Relaxed surfaces of CrCoP (P-62m)

Miller indices refer to the conventional cell with roughly a = 5.8 Å, c = 3.5 Å. A slab's termination, or an adsorbate's site, needn't be the most stable one. Unless it was free, the lattice is the bulk crystal's, which may come from another functional.

A (11-21) slab (24 Co, 24 Cr and 24 P atoms), relaxed in RPBE with the first 40 atoms held:
72
Lattice="9.1659 0 0 0 10.1116 0 0 0 22.173" pbc="T T F"
P 1.395 1.731 5.86
P 5.978 3.325 5.86
P 5.978 6.786 5.86
P 1.395 8.381 5.86
Cr 8.091 2.147 6.175
Cr 3.508 2.908 6.175
Cr 3.508 7.203 6.175
Cr 8.091 7.964 6.175
Cr 3.045 0 6.633
Co 5.562 1.277 6.57
Co 0.979 3.779 6.57
Cr 7.628 5.056 6.633
Co 0.979 6.333 6.57
Co 5.562 8.835 6.57
P 7.356 0 6.907
P 2.773 5.056 6.907
Co 0.471 0 6.96
Co 5.054 5.056 6.96
P 4.139 1.675 8.136
P 8.722 3.381 8.136
P 8.722 6.731 8.136
P 4.139 8.437 8.136
Cr 1.682 2.045 8.338
Cr 6.265 3.011 8.338
Cr 6.265 7.1 8.338
Cr 1.682 8.067 8.338
Co 8.253 1.31 8.709
Co 3.67 3.746 8.709
Co 3.67 6.366 8.709
Co 8.253 8.802 8.709
Cr 5.814 0 8.889
Cr 1.231 5.056 8.889
P 0.902 0 9.292
Co 3.226 0 9.253
P 5.485 5.056 9.292
Co 7.809 5.056 9.253
P 6.887 1.675 10.381
P 2.304 3.381 10.381
P 2.304 6.731 10.381
P 6.887 8.437 10.381
Cr 4.434 2.052 10.604
Cr 9.017 3.004 10.604
Cr 9.017 7.108 10.604
Cr 4.434 8.06 10.604
Co 1.792 1.301 10.969
Co 6.375 3.755 10.969
Co 6.375 6.357 10.969
Co 1.792 8.811 10.969
Cr 8.565 0 11.179
Cr 3.982 5.056 11.179
P 3.6 0 11.548
Co 5.956 0 11.463
Co 1.373 5.056 11.463
P 8.183 5.056 11.548
P 0.492 1.687 12.845
Cr 7.184 2.057 12.774
Cr 2.601 2.999 12.774
P 5.075 3.368 12.845
P 5.075 6.743 12.845
Cr 2.601 7.113 12.774
Cr 7.184 8.054 12.774
P 0.492 8.424 12.845
Co 4.551 1.267 13.105
Co 9.134 3.788 13.105
Co 9.134 6.323 13.105
Co 4.551 8.844 13.105
Cr 2.141 0 13.434
Cr 6.724 5.056 13.434
Co 8.532 0 13.693
Co 3.949 5.056 13.693
P 6.311 0 13.787
P 1.728 5.056 13.787

A (11-21) slab with N added as an adsorbate (24 Co, 24 Cr, 1 N and 24 P atoms, net moment 4 μB), relaxed in RPBE with the first 36 atoms held:
73
Lattice="9.1659 0 0 0 10.1116 0 0 0 22.173" pbc="T T F"
P 6.327 0 5.873
P 1.744 5.056 5.873
Co 8.553 0 6.003
Co 3.971 5.056 6.003
Cr 2.16 0 6.265
Cr 6.743 5.056 6.265
Co 4.566 1.274 6.562
Co 9.149 3.782 6.562
Co 9.149 6.33 6.562
Co 4.566 8.838 6.562
P 0.505 1.686 6.861
Cr 7.197 2.057 6.898
Cr 2.614 2.999 6.898
P 5.088 3.37 6.861
P 5.088 6.742 6.861
Cr 2.614 7.113 6.898
Cr 7.197 8.054 6.898
P 0.505 8.426 6.861
P 3.65 0 8.136
P 8.233 5.056 8.136
Co 5.974 0 8.175
Co 1.391 5.056 8.175
Cr 8.563 0 8.539
Cr 3.98 5.056 8.539
Co 1.835 1.31 8.718
Co 6.418 3.746 8.718
Co 6.418 6.366 8.718
Co 1.835 8.802 8.718
Cr 4.43 2.045 9.09
Cr 9.013 3.011 9.09
Cr 9.013 7.1 9.09
Cr 4.43 8.067 9.09
P 6.887 1.675 9.292
P 2.304 3.381 9.292
P 2.304 6.731 9.292
P 6.887 8.437 9.292
Co 3.23 0.005 10.412
P 5.503 5.003 10.439
Co 7.818 5.062 10.364
P 0.914 10.09 10.405
Cr 5.842 0.015 10.787
Cr 1.248 5.057 10.779
Co 8.274 1.276 10.952
Co 3.636 3.765 10.994
Co 3.691 6.336 10.961
Co 8.256 8.809 10.965
Cr 1.689 1.997 11.397
Cr 6.253 3.004 11.36
Cr 6.282 7.048 11.387
Cr 1.697 8.067 11.36
P 4.178 1.69 11.467
P 8.682 3.394 11.493
P 8.728 6.712 11.507
P 4.141 8.452 11.516
Co 0.483 10.097 12.741
P 2.771 4.99 12.8
Co 5.019 5.039 12.784
P 7.352 10.106 12.756
Cr 7.629 5.076 13.019
Co 0.943 3.789 13.072
Co 0.996 6.326 13.087
Co 5.575 8.808 13.101
Cr 3.092 0.033 13.156
Co 5.484 1.231 13.191
Cr 8.035 2.137 13.424
Cr 3.503 7.2 13.457
Cr 8.102 7.931 13.491
Cr 3.466 2.668 13.615
P 6.034 3.335 13.75
P 1.228 1.775 13.835
P 1.415 8.376 13.812
P 5.976 6.77 13.855
N 4.037 0.972 14.308

A (11-21) slab (24 Co, 24 Cr and 24 P atoms), relaxed in RPBE with the first 36 atoms held:
72
Lattice="9.1659 0 0 0 10.1116 0 0 0 22.173" pbc="T T F"
P 6.327 0 5.873
P 1.744 5.056 5.873
Co 8.553 0 6.003
Co 3.971 5.056 6.003
Cr 2.16 0 6.265
Cr 6.743 5.056 6.265
Co 4.566 1.274 6.562
Co 9.149 3.782 6.562
Co 9.149 6.33 6.562
Co 4.566 8.838 6.562
P 0.505 1.686 6.861
Cr 7.197 2.057 6.898
Cr 2.614 2.999 6.898
P 5.088 3.37 6.861
P 5.088 6.742 6.861
Cr 2.614 7.113 6.898
Cr 7.197 8.054 6.898
P 0.505 8.426 6.861
P 3.65 0 8.136
P 8.233 5.056 8.136
Co 5.974 0 8.175
Co 1.391 5.056 8.175
Cr 8.563 0 8.539
Cr 3.98 5.056 8.539
Co 1.835 1.31 8.718
Co 6.418 3.746 8.718
Co 6.418 6.366 8.718
Co 1.835 8.802 8.718
Cr 4.43 2.045 9.09
Cr 9.013 3.011 9.09
Cr 9.013 7.1 9.09
Cr 4.43 8.067 9.09
P 6.887 1.675 9.292
P 2.304 3.381 9.292
P 2.304 6.731 9.292
P 6.887 8.437 9.292
P 0.915 0 10.409
Co 3.238 0 10.371
P 5.498 5.055 10.41
Co 7.822 5.055 10.371
Cr 1.25 5.056 10.783
Cr 5.833 10.11 10.783
Co 8.261 1.291 10.965
Co 3.676 3.764 10.966
Co 3.678 6.347 10.964
Co 8.26 8.82 10.965
Cr 1.704 2.012 11.386
Cr 6.288 3.044 11.388
Cr 6.287 7.068 11.386
Cr 1.704 8.1 11.387
P 4.14 1.66 11.511
P 8.722 3.395 11.512
P 8.722 6.716 11.511
P 4.14 8.451 11.512
Co 0.467 0 12.742
Co 5.05 5.055 12.742
P 7.358 0 12.773
P 2.775 5.055 12.776
Cr 3.04 0.001 13.022
Cr 7.623 5.056 13.021
Co 5.563 1.28 13.092
Co 0.98 3.775 13.094
Co 0.98 6.336 13.092
Co 5.563 8.832 13.094
Cr 8.097 2.158 13.493
Cr 3.514 2.895 13.492
Cr 3.514 7.213 13.492
Cr 8.097 7.953 13.491
P 1.398 1.731 13.837
P 5.981 3.324 13.838
P 5.98 6.787 13.837
P 1.398 8.38 13.838
